Relaxed surfaces of Te3P2O14 (R-3m)

Miller indices refer to the conventional cell with roughly a = 7.1 Å, c = 17.7 Å. A slab's termination, or an adsorbate's site, needn't be the most stable one. Unless it was free, the lattice is the bulk crystal's, which may come from another functional.

A (0001) slab (28 O, 4 P and 6 Te atoms), relaxed in r2SCAN+D4:
38
Lattice="7.0006 0 0 -3.5003 6.0627 0 0 0 28.1637" pbc="T T F"
O 0 0 7.12
P 0 0 8.562
O 1.262 0.729 9.201
O 5.739 0.729 9.201
O 3.5 4.606 9.201
O 3.5 0.42 10.555
O 2.114 2.822 10.555
O 4.887 2.822 10.555
Te 1.747 1.009 11.042
Te 5.254 1.009 11.042
Te 3.5 4.046 11.042
O 0 1.595 11.541
O -2.119 5.265 11.541
O 2.119 5.265 11.541
O 2.238 1.292 12.891
O 4.763 1.292 12.891
O 3.5 3.479 12.891
O 0 4.042 13.207
P 3.5 2.021 13.508
P 0 4.042 14.656
O 3.5 2.021 14.957
O 0 2.584 15.273
O -1.263 4.771 15.273
O 1.263 4.771 15.273
O 1.382 0.798 16.623
O 5.619 0.798 16.623
O 3.5 4.467 16.623
Te 0 2.017 17.121
Te -1.753 5.054 17.121
Te 1.753 5.054 17.121
O -1.387 3.241 17.609
O 1.387 3.241 17.609
O 0 5.643 17.609
O 0 1.457 18.963
O -2.238 5.334 18.963
O 2.238 5.334 18.963
P 0 0 19.602
O 0 0 21.044
